Relaxed structures from a DFT study of W at the coincidence interface of Ru(0001) with N-terminated WC-type TaN(0001)

They can include metastable forms and reference structures, such as a clean host or a free molecule. Learned potentials proposed many of the starting structures, and made any amorphous part.

A periodic cell (N52Ru95Ta39W), relaxed in r2SCAN with the first 42 atoms held:
187
Lattice="10.8172 0 0 -5.4086 9.368 0 -5.4086 3.1227 22.3276" pbc="T T T"
Ta 5.382 3.135 19.034
Ta -2.513 3.827 19.01
Ta 0.411 4.533 19.034
Ta 3.305 5.283 19.022
Ta -4.585 6.02 19.01
Ta -1.65 6.718 19.01
Ta 1.244 7.453 19.029
Ta -6.669 8.159 19.029
Ta -3.723 8.896 19.034
Ta -0.824 9.621 19.022
Ta -8.732 10.321 19.029
Ta -5.82 11.028 19.022
Ta -2.916 11.767 19.061
N -2.916 5.522 20.111
N -0.888 3.342 20.158
N -5.817 4.856 20.158
N -0.02 6.228 20.165
N -4.975 7.676 20.165
N -2.042 8.367 20.158
N -9.161 12.029 20.165
N 2.049 4.13 20.273
N 2.893 6.957 20.268
N 0.831 9.142 20.268
N -7.063 9.834 20.268
N -4.194 10.517 20.273
N -1.194 11.285 20.273
Ru 2.553 5.537 21.945
Ru -0.228 10.146 21.945
Ru -5.663 10.25 21.945
Ru 3.923 3.107 22.012
Ru 1.165 3.283 22.012
Ru -6.988 7.843 22.005
Ru 1.131 7.888 22.005
Ru -8.298 10.202 22.005
Ru -3.017 10.175 22.012
Ru -4.207 3.129 22.051
Ru -1.509 3.239 22.06
Ru -5.596 5.445 22.06
Ru -2.916 5.522 22.095
Ru -0.198 5.599 22.051
Ru -4.342 7.836 22.051
Ru -1.642 7.881 22.06
Ru -2.912 5.52 1.734
Ru -0.215 0.829 1.791
Ru 2.488 0.836 1.803
Ru 5.213 0.834 1.789
Ru 7.918 0.832 1.751
Ru -1.558 3.182 1.752
Ru 1.148 3.186 1.801
Ru 3.854 3.173 1.799
Ru 6.577 3.169 1.759
Ru -0.211 5.546 1.76
Ru 2.495 5.532 1.79
Ru 5.201 5.516 1.752
Ru -4.284 7.85 1.762
Ru -1.563 7.866 1.755
Ru 1.143 7.878 1.753
Ru 3.839 7.854 1.754
Ru -0.193 2.398 3.897
Ru 2.498 2.4 3.921
Ru 5.206 2.397 3.904
Ru 7.919 2.391 3.885
Ru -1.551 4.739 3.866
Ru 1.149 4.74 3.905
Ru 3.846 4.733 3.902
Ru 6.557 4.733 3.866
Ru -2.908 7.084 3.863
Ru -0.202 7.091 3.886
Ru 2.493 7.082 3.908
Ru 5.192 7.074 3.88
Ru -4.259 9.421 3.92
Ru -1.556 9.428 3.899
Ru 1.154 9.429 3.907
Ru 3.854 9.41 3.901
Ru -1.549 3.178 6.038
Ru 6.57 3.174 6.04
Ru -2.904 5.518 6.017
Ru -0.2 5.526 6.042
Ru 5.212 5.517 6.037
Ru -4.258 7.847 6.044
Ru -1.552 7.861 6.038
Ru 1.157 7.865 6.05
Ru 3.856 7.862 6.048
Ru 2.509 10.197 6.05
Ru 1.151 3.182 6.063
Ru 3.866 3.175 6.066
Ru 2.505 5.527 6.062
Ru -5.621 10.205 6.057
Ru -2.897 10.202 6.064
Ru -0.191 10.199 6.061
Ru -1.549 4.736 8.142
Ru 6.569 4.734 8.139
Ru -2.886 7.068 8.139
Ru -0.19 2.402 8.188
Ru 2.511 2.413 8.198
Ru 5.222 2.381 8.191
Ru 7.925 2.382 8.159
Ru 1.163 4.746 8.195
Ru 3.856 4.739 8.19
Ru -0.189 7.086 8.164
Ru 2.51 7.084 8.208
Ru 5.191 7.067 8.169
W -4.271 9.412 8.215
Ru -1.525 9.412 8.191
Ru 1.16 9.422 8.208
Ru 3.849 9.405 8.206
Ru 3.91 3.1 10.235
Ru 6.646 3.13 10.216
Ru -1.476 3.237 10.225
Ru 1.209 3.238 10.24
Ru 5.231 5.413 10.23
Ru -2.904 5.511 10.187
Ru -0.204 5.599 10.223
Ru -4.306 7.786 10.245
Ru -1.636 7.886 10.232
Ru -2.966 10.206 10.23
Ru 2.54 5.476 10.339
Ru 3.884 7.797 10.304
Ru 1.103 7.88 10.295
Ru -0.249 10.195 10.345
Ru 2.568 10.237 10.289
Ru -5.593 10.286 10.366
N 4.192 1.939 12.027
N 2.044 4.109 12.023
N 2.897 6.953 11.981
N 0.81 9.139 11.981
N -7.079 9.851 12
N -4.204 10.538 12.014
N 7.019 2.677 12.121
N -0.894 3.354 12.132
N 5 4.854 12.132
N -0.018 6.196 12.116
N -4.98 7.704 12.123
N -2.063 8.366 12.124
N -2.925 5.528 12.164
Ta 2.484 2.398 13.22
Ta 1.239 7.453 13.238
Ta -6.683 8.169 13.246
Ta 2.067 10.324 13.241
Ta 5.374 3.135 13.27
Ta -2.524 3.83 13.266
Ta 0.407 4.539 13.266
Ta 3.299 5.286 13.253
Ta -4.593 6.029 13.268
Ta -1.657 6.718 13.267
Ta -3.742 8.904 13.26
Ta -0.837 9.62 13.25
Ta -5.838 11.033 13.262
N -3.762 2.637 14.744
N 2.066 4.073 14.729
N 4.965 4.813 14.749
N -0.001 6.242 14.741
N 2.894 6.967 14.713
N -5.006 7.695 14.744
N -2.075 8.416 14.745
N 0.826 9.131 14.712
N -7.084 9.841 14.719
N -4.162 10.567 14.727
N -1.266 11.295 14.73
N -0.843 3.344 14.75
N -2.921 5.525 14.759
Ta 2.487 2.4 16.143
Ta 5.392 3.124 16.145
Ta -2.507 3.837 16.141
Ta 0.408 4.555 16.144
Ta 3.313 5.283 16.14
Ta -4.589 6.008 16.141
Ta -1.667 6.726 16.14
Ta 1.24 7.446 16.136
Ta -6.668 8.166 16.139
Ta -3.748 8.89 16.143
Ta -0.838 9.612 16.139
Ta 2.071 10.326 16.137
Ta -5.83 11.043 16.142
N -3.755 2.635 17.54
N -0.836 3.342 17.537
N 4.967 4.809 17.537
N -2.919 5.523 17.522
N -0.001 6.244 17.539
N -5.002 7.69 17.54
N -2.072 8.417 17.536
N 2.067 4.071 17.561
N 2.895 6.965 17.556
N 0.831 9.134 17.556
N -7.076 9.837 17.557
N -4.155 10.566 17.561
N -1.261 11.297 17.561

A periodic cell (N52Ru95Ta39W), relaxed in r2SCAN with the first 42 atoms held:
187
Lattice="10.8172 0 0 -5.4086 9.368 0 -5.4086 3.1227 22.3276" pbc="T T T"
Ta 5.382 3.135 19.034
Ta -2.513 3.827 19.01
Ta 0.411 4.533 19.034
Ta 3.305 5.283 19.022
Ta -4.585 6.02 19.01
Ta -1.65 6.718 19.01
Ta 1.244 7.453 19.029
Ta -6.669 8.159 19.029
Ta -3.723 8.896 19.034
Ta -0.824 9.621 19.022
Ta -8.732 10.321 19.029
Ta -5.82 11.028 19.022
Ta -2.916 11.767 19.061
N -2.916 5.522 20.111
N -0.888 3.342 20.158
N -5.817 4.856 20.158
N -0.02 6.228 20.165
N -4.975 7.676 20.165
N -2.042 8.367 20.158
N -9.161 12.029 20.165
N 2.049 4.13 20.273
N 2.893 6.957 20.268
N 0.831 9.142 20.268
N -7.063 9.834 20.268
N -4.194 10.517 20.273
N -1.194 11.285 20.273
Ru 2.553 5.537 21.945
Ru -0.228 10.146 21.945
Ru -5.663 10.25 21.945
Ru 3.923 3.107 22.012
Ru 1.165 3.283 22.012
Ru -6.988 7.843 22.005
Ru 1.131 7.888 22.005
Ru -8.298 10.202 22.005
Ru -3.017 10.175 22.012
Ru -4.207 3.129 22.051
Ru -1.509 3.239 22.06
Ru -5.596 5.445 22.06
Ru -2.916 5.522 22.095
Ru -0.198 5.599 22.051
Ru -4.342 7.836 22.051
Ru -1.642 7.881 22.06
Ru -2.917 5.522 1.741
Ru -0.222 0.829 1.789
Ru 2.485 0.838 1.798
Ru 5.207 0.834 1.789
Ru 7.914 0.832 1.753
Ru -1.562 3.18 1.752
Ru 1.143 3.186 1.799
Ru 3.848 3.174 1.798
Ru 6.573 3.169 1.759
Ru -0.216 5.547 1.759
Ru 2.489 5.533 1.789
Ru 5.195 5.519 1.752
Ru -4.29 7.848 1.758
Ru -1.566 7.866 1.752
Ru 1.138 7.878 1.752
Ru 3.832 7.855 1.752
Ru -0.204 2.394 3.9
Ru 2.49 2.397 3.926
Ru 5.194 2.396 3.901
Ru 7.91 2.392 3.886
Ru -1.561 4.74 3.869
Ru 1.14 4.739 3.901
Ru 3.834 4.732 3.9
Ru 6.546 4.735 3.869
Ru -2.922 7.085 3.869
Ru -0.213 7.093 3.887
Ru 2.483 7.083 3.906
Ru 5.185 7.076 3.886
Ru -4.271 9.426 3.901
Ru -1.568 9.434 3.9
Ru 1.143 9.43 3.906
Ru 3.846 9.416 3.907
Ru -1.57 3.171 6.026
Ru 6.558 3.168 6.029
Ru -2.919 5.521 6.026
Ru -0.211 5.536 6.029
Ru 5.188 5.527 6.026
Ru -4.287 7.858 6.029
Ru -1.559 7.865 6.025
Ru 1.135 3.186 6.065
Ru 3.848 3.177 6.064
Ru 2.488 5.531 6.059
Ru 1.139 7.868 6.051
Ru 3.836 7.863 6.051
Ru -5.632 10.2 6.059
Ru -2.924 10.199 6.064
Ru -0.206 10.201 6.059
Ru 2.493 10.2 6.051
Ru -1.564 4.739 8.122
Ru 6.543 4.737 8.122
Ru -2.92 7.085 8.122
Ru -0.216 2.389 8.183
Ru 2.488 2.398 8.196
Ru 5.201 2.383 8.181
Ru 7.905 2.389 8.163
Ru 3.834 4.745 8.183
Ru 1.145 4.754 8.184
Ru -0.213 7.092 8.163
Ru 2.485 7.085 8.205
Ru 5.183 7.079 8.163
Ru -4.288 9.424 8.184
Ru -1.56 9.427 8.182
Ru 1.141 9.424 8.205
Ru 3.841 9.42 8.205
Ru 3.883 3.103 10.223
Ru 6.624 3.135 10.22
Ru -1.489 3.237 10.227
Ru 1.181 3.252 10.227
Ru 5.205 5.422 10.227
W -2.919 5.521 10.216
Ru -0.217 5.61 10.221
Ru -4.347 7.815 10.221
Ru -1.656 7.902 10.227
Ru -3.005 10.206 10.225
Ru 2.521 5.475 10.347
Ru 3.851 7.795 10.292
Ru 1.072 7.888 10.293
Ru -0.272 10.202 10.345
Ru 2.542 10.247 10.294
Ru -5.602 10.253 10.345
N 4.191 1.926 12.018
N 2.052 4.107 12.018
N 2.902 6.949 11.982
N 0.821 9.137 11.98
N -7.062 9.845 11.981
N -4.175 10.533 12.018
N 7.034 2.673 12.119
N -0.884 3.349 12.131
N 5.004 4.849 12.133
N -0.015 6.198 12.119
N -4.949 7.696 12.121
N -2.048 8.367 12.132
N -2.915 5.521 12.173
Ta 2.492 2.399 13.221
Ta 1.247 7.451 13.239
Ta -6.669 8.163 13.238
Ta 2.081 10.319 13.239
Ta 5.381 3.127 13.262
Ta -2.512 3.819 13.28
Ta 0.416 4.537 13.263
Ta 3.308 5.286 13.255
Ta -4.592 6.023 13.28
Ta -1.645 6.721 13.28
Ta -3.73 8.901 13.262
Ta -0.824 9.617 13.254
Ta -5.825 11.03 13.255
N -3.753 2.633 14.743
N -0.837 3.34 14.749
N 2.071 4.072 14.729
N 4.971 4.812 14.749
N 0.003 6.242 14.743
N 2.901 6.966 14.713
N -5 7.691 14.743
N -2.066 8.414 14.749
N 0.834 9.13 14.713
N -7.076 9.837 14.713
N -4.155 10.566 14.729
N -1.257 11.295 14.729
N -2.916 5.522 14.763
Ta 2.492 2.399 16.142
Ta 5.398 3.123 16.144
Ta -2.502 3.835 16.144
Ta 0.413 4.553 16.144
Ta 3.317 5.282 16.14
Ta -4.585 6.006 16.144
Ta -1.663 6.725 16.144
Ta 1.245 7.445 16.136
Ta -6.663 8.164 16.136
Ta -3.743 8.889 16.144
Ta -0.832 9.612 16.14
Ta 2.077 10.324 16.136
Ta -5.825 11.04 16.14
N -3.752 2.633 17.54
N -0.832 3.34 17.537
N 4.97 4.807 17.537
N -2.916 5.522 17.524
N 0.003 6.242 17.54
N -5 7.69 17.54
N -2.069 8.417 17.537
N 2.07 4.07 17.56
N 2.898 6.964 17.556
N 0.834 9.133 17.556
N -7.073 9.836 17.556
N -4.152 10.565 17.561
N -1.258 11.297 17.56

A periodic cell (N52Ru95Ta39W), relaxed in r2SCAN with the first 42 atoms held:
187
Lattice="10.8172 0 0 -5.4086 9.368 0 -5.4086 3.1227 22.3276" pbc="T T T"
Ta 5.382 3.135 19.034
Ta -2.513 3.827 19.01
Ta 0.411 4.533 19.034
Ta 3.305 5.283 19.022
Ta -4.585 6.02 19.01
Ta -1.65 6.718 19.01
Ta 1.244 7.453 19.029
Ta -6.669 8.159 19.029
Ta -3.723 8.896 19.034
Ta -0.824 9.621 19.022
Ta -8.732 10.321 19.029
Ta -5.82 11.028 19.022
Ta -2.916 11.767 19.061
N -2.916 5.522 20.111
N -0.888 3.342 20.158
N -5.817 4.856 20.158
N -0.02 6.228 20.165
N -4.975 7.676 20.165
N -2.042 8.367 20.158
N -9.161 12.029 20.165
N 2.049 4.13 20.273
N 2.893 6.957 20.268
N 0.831 9.142 20.268
N -7.063 9.834 20.268
N -4.194 10.517 20.273
N -1.194 11.285 20.273
Ru 2.553 5.537 21.945
Ru -0.228 10.146 21.945
Ru -5.663 10.25 21.945
Ru 3.923 3.107 22.012
Ru 1.165 3.283 22.012
Ru -6.988 7.843 22.005
Ru 1.131 7.888 22.005
Ru -8.298 10.202 22.005
Ru -3.017 10.175 22.012
Ru -4.207 3.129 22.051
Ru -1.509 3.239 22.06
Ru -5.596 5.445 22.06
Ru -2.916 5.522 22.095
Ru -0.198 5.599 22.051
Ru -4.342 7.836 22.051
Ru -1.642 7.881 22.06
Ru -2.916 5.523 1.736
Ru -0.222 0.83 1.791
Ru 2.487 0.839 1.8
Ru 5.207 0.836 1.788
Ru 7.917 0.832 1.754
Ru -1.56 3.182 1.754
Ru 1.145 3.187 1.8
Ru 3.849 3.174 1.8
Ru 6.572 3.171 1.758
Ru -0.214 5.547 1.76
Ru 2.49 5.532 1.788
Ru 5.198 5.517 1.752
Ru -4.289 7.85 1.76
Ru -1.566 7.867 1.754
Ru 1.14 7.878 1.755
Ru 3.835 7.857 1.754
Ru -0.207 2.401 3.898
Ru 2.493 2.399 3.929
Ru 5.197 2.399 3.905
Ru 7.914 2.397 3.877
Ru -1.559 4.745 3.867
Ru 1.141 4.741 3.904
Ru 3.838 4.735 3.903
Ru 6.55 4.735 3.867
Ru -2.918 7.086 3.868
Ru -0.212 7.094 3.887
Ru 2.484 7.086 3.9
Ru 5.193 7.078 3.878
Ru -4.266 9.421 3.898
Ru -1.566 9.434 3.903
Ru 1.144 9.429 3.901
Ru 3.849 9.417 3.92
Ru -1.564 3.181 6.039
Ru 6.558 3.179 6.039
Ru -2.916 5.524 6.019
Ru -0.213 5.529 6.042
Ru 5.199 5.521 6.037
Ru -4.273 7.863 6.041
Ru -1.565 7.864 6.041
Ru 1.147 7.87 6.047
Ru 1.139 3.187 6.066
Ru 3.852 3.18 6.067
Ru 2.492 5.532 6.061
Ru 3.839 7.854 6.051
Ru -5.618 10.208 6.06
Ru -2.922 10.2 6.067
Ru -0.205 10.204 6.059
Ru 2.488 10.208 6.052
Ru -1.564 4.745 8.14
Ru 6.553 4.736 8.142
Ru -2.918 7.083 8.142
Ru -0.216 2.408 8.189
Ru 2.492 2.397 8.2
Ru 5.207 2.385 8.193
Ru 7.903 2.41 8.162
Ru 3.839 4.749 8.187
Ru 1.149 4.753 8.197
Ru -0.2 7.092 8.163
Ru 2.48 7.072 8.212
Ru 5.209 7.079 8.161
Ru -4.27 9.421 8.205
Ru -1.558 9.431 8.191
Ru 1.124 9.417 8.204
W 3.833 9.413 8.219
Ru 3.882 3.112 10.225
Ru 6.621 3.144 10.229
Ru -1.489 3.245 10.227
Ru 1.186 3.242 10.233
Ru 5.213 5.42 10.224
Ru -2.917 5.523 10.187
Ru -0.215 5.608 10.223
Ru -4.333 7.812 10.224
Ru -1.647 7.898 10.226
Ru 2.535 5.473 10.35
Ru 3.881 7.782 10.305
Ru 1.088 7.887 10.296
Ru -2.993 10.219 10.251
Ru -0.267 10.202 10.348
Ru 2.536 10.245 10.286
Ru -5.605 10.276 10.351
N 4.192 1.925 12.022
N 2.054 4.111 12.027
N 2.884 6.954 11.993
N 0.822 9.139 11.985
N -7.058 9.855 11.973
N -4.157 10.529 12.032
N 7.03 2.677 12.121
N -0.886 3.356 12.129
N 5.006 4.85 12.13
N -0.014 6.193 12.117
N -4.961 7.704 12.115
N -2.049 8.367 12.127
N -2.92 5.524 12.163
Ta 2.492 2.402 13.225
Ta 1.243 7.452 13.242
Ta -6.676 8.169 13.24
Ta 2.076 10.32 13.242
Ta 5.38 3.128 13.268
Ta -2.517 3.828 13.264
Ta 0.415 4.536 13.268
Ta 3.309 5.29 13.253
Ta -4.588 6.026 13.265
Ta -1.651 6.717 13.264
Ta -3.731 8.898 13.266
Ta -0.826 9.62 13.255
Ta -5.822 11.03 13.252
N -3.756 2.635 14.743
N -0.837 3.342 14.748
N 2.072 4.074 14.732
N 4.972 4.812 14.748
N 0.002 6.24 14.742
N 2.899 6.968 14.715
N -5 7.693 14.742
N -2.069 8.414 14.747
N 0.833 9.132 14.715
N -7.077 9.839 14.71
N -4.157 10.567 14.731
N -1.259 11.295 14.731
N -2.918 5.524 14.757
Ta 2.491 2.4 16.145
Ta 5.397 3.124 16.145
Ta -2.502 3.836 16.14
Ta 0.412 4.554 16.144
Ta 3.317 5.283 16.14
Ta -4.586 6.007 16.14
Ta -1.664 6.725 16.14
Ta 1.244 7.446 16.137
Ta -6.663 8.165 16.136
Ta -3.744 8.89 16.144
Ta -0.834 9.611 16.14
Ta 2.076 10.326 16.136
Ta -5.826 11.041 16.139
N -3.752 2.635 17.539
N -0.834 3.341 17.536
N 4.97 4.809 17.537
N -2.917 5.522 17.522
N 0.002 6.243 17.539
N -5 7.689 17.539
N -2.07 8.416 17.537
N 2.07 4.071 17.561
N 2.898 6.965 17.556
N 0.834 9.133 17.556
N -7.074 9.837 17.556
N -4.153 10.566 17.561
N -1.258 11.297 17.561

A slab (N52Ru95Ta39W), relaxed in r2SCAN with the first 42 atoms held:
187
Lattice="10.8172 0 0 -5.4086 9.368 0 0 0 33.39" pbc="T T F"
Ta 4.583 0.255 13.347
Ta -0.413 1.661 13.347
Ta 8.302 3.828 13.335
Ta 3.303 5.285 13.347
Ta 6.23 6.021 13.335
Ta -1.652 6.719 13.335
Ta 7.492 0.954 13.354
Ta 2.491 2.4 13.387
Ta 5.381 3.136 13.359
Ta 0.409 4.535 13.359
Ta 1.243 7.454 13.354
Ta 4.147 8.16 13.354
Ta -3.725 8.898 13.359
N -2.918 5.523 14.436
N 7.064 2.662 14.49
N -0.89 3.343 14.483
N 4.998 4.857 14.483
N -0.022 6.229 14.49
N 5.84 7.677 14.49
N -2.044 8.369 14.483
N 9.161 0.468 14.593
N 1.214 1.15 14.598
N 4.213 1.919 14.598
N 2.047 4.132 14.598
N 2.891 6.958 14.593
N 0.83 9.143 14.593
Ru 2.39 0.808 16.337
Ru 5.179 0.779 16.27
Ru 7.926 0.835 16.33
Ru -0.256 0.883 16.27
Ru 3.921 3.108 16.337
Ru 1.163 3.284 16.337
Ru 2.551 5.538 16.27
Ru 3.827 7.844 16.33
Ru 1.129 7.889 16.33
Ru 6.608 3.131 16.376
Ru -1.511 3.24 16.385
Ru 5.219 5.446 16.385
Ru -2.918 5.523 16.42
Ru -0.2 5.601 16.376
Ru -4.344 7.837 16.376
Ru -1.644 7.882 16.385
N 9.145 0.488 6.51
N 1.241 1.208 6.515
N 4.154 1.928 6.515
N 7.065 2.648 6.507
N -0.841 3.37 6.507
N 2.074 4.09 6.515
N 4.987 4.812 6.507
N -2.919 5.531 6.499
N -0.006 6.25 6.507
N 2.907 6.973 6.51
N 5.818 7.695 6.507
N -2.087 8.412 6.507
N 0.825 9.133 6.511
Ta 4.567 0.24 7.512
Ta 7.479 0.962 7.509
Ta -0.422 1.685 7.511
Ta 2.49 2.402 7.522
Ta 5.399 3.123 7.512
Ta 8.312 3.844 7.501
Ta 0.411 4.561 7.512
Ta 3.324 5.283 7.512
Ta 6.235 6.008 7.501
Ta -1.67 6.725 7.501
Ta 1.243 7.444 7.509
Ta 4.155 8.17 7.509
Ta -3.749 8.891 7.511
N 9.148 0.476 9.092
N 1.248 1.2 9.099
N 4.151 1.922 9.1
N 7.063 2.636 9.089
N -0.834 3.356 9.09
N 2.074 4.076 9.099
N 4.981 4.8 9.09
N -2.918 5.522 9.081
N 0 6.241 9.089
N 2.905 6.964 9.092
N 5.819 7.689 9.089
N -2.083 8.41 9.09
N 0.828 9.126 9.092
Ta 4.573 0.242 10.469
Ta 7.484 0.958 10.468
Ta -0.419 1.676 10.469
Ta 2.491 2.4 10.486
Ta 5.4 3.123 10.469
Ta 8.315 3.838 10.456
Ta 0.41 4.558 10.469
Ta 3.319 5.282 10.469
Ta 6.233 6.005 10.456
Ta -1.667 6.724 10.456
Ta 1.242 7.445 10.468
Ta 4.155 8.164 10.467
Ta -3.746 8.887 10.469
N -2.918 5.523 11.846
N 9.152 0.469 11.89
N 1.253 1.196 11.896
N 4.152 1.93 11.896
N 7.067 2.638 11.869
N -0.836 3.344 11.866
N 2.067 4.074 11.896
N 4.972 4.81 11.866
N -0.003 6.244 11.869
N 2.897 6.965 11.89
N 5.817 7.686 11.869
N -2.072 8.415 11.866
N 0.832 9.134 11.89
Ru 1.137 1.635 18.407
Ru 3.831 1.613 18.406
Ru 6.527 1.605 18.414
Ru 9.248 1.621 18.407
Ru -0.202 3.959 18.437
Ru 2.506 3.955 18.406
Ru 5.183 3.953 18.442
Ru 1.16 6.296 18.41
Ru 3.846 6.307 18.408
Ru -0.212 8.64 18.404
Ru 2.49 8.646 18.39
Ru -2.922 8.658 18.437
Ru 5.191 8.67 18.411
Ru 7.894 3.961 18.451
Ru -1.561 6.298 18.453
Ru 6.55 6.311 18.45
Ru -0.216 0.847 20.543
Ru 5.191 0.83 20.535
Ru 7.897 0.839 20.531
Ru 2.502 5.523 20.534
Ru 1.138 7.86 20.53
Ru 3.846 7.867 20.531
Ru 2.479 0.84 20.558
Ru -1.566 3.187 20.558
Ru 1.142 3.182 20.558
Ru 3.844 3.171 20.581
Ru 6.553 3.171 20.553
Ru -2.916 5.523 20.571
Ru -0.211 5.528 20.558
Ru 5.198 5.525 20.552
Ru -4.275 7.864 20.559
Ru -1.57 7.86 20.556
Ru 1.141 1.622 22.71
Ru 3.844 1.608 22.708
Ru 6.543 1.619 22.704
Ru 9.25 1.617 22.705
Ru -0.211 3.961 22.706
Ru 2.482 3.969 22.707
Ru 5.203 3.967 22.699
Ru 7.896 3.959 22.71
Ru -1.564 6.304 22.715
Ru 1.141 6.305 22.706
Ru 3.839 6.302 22.7
Ru 6.543 6.304 22.71
Ru -2.917 8.649 22.706
Ru -0.211 8.649 22.703
Ru 2.489 8.645 22.696
Ru 5.192 8.646 22.709
Ru -0.214 0.84 24.832
Ru 2.475 0.833 24.85
Ru 5.207 0.832 24.844
Ru 7.895 0.839 24.833
Ru -1.566 3.182 24.843
Ru 1.125 3.172 24.849
Ru 6.556 3.172 24.848
Ru -2.92 5.523 24.844
Ru -0.214 5.523 24.842
Ru 2.49 5.538 24.844
Ru 5.19 5.537 24.847
Ru -4.27 7.865 24.844
Ru -1.567 7.866 24.841
Ru 1.136 7.865 24.84
Ru 3.839 7.862 24.833
W 3.839 3.18 24.874
Ru 1.131 1.616 26.898
Ru 3.841 1.609 26.907
Ru 6.555 1.614 26.894
Ru 9.251 1.62 26.883
Ru -0.222 3.956 26.887
Ru 2.48 3.967 26.906
Ru 5.204 3.967 26.904
Ru 7.908 3.954 26.885
Ru -1.565 6.305 26.887
Ru 1.141 6.318 26.887
Ru 3.841 6.313 26.894
Ru 6.545 6.314 26.885
Ru -2.929 8.642 26.888
Ru -0.204 8.642 26.887
Ru 2.488 8.645 26.881
Ru 5.193 8.645 26.883
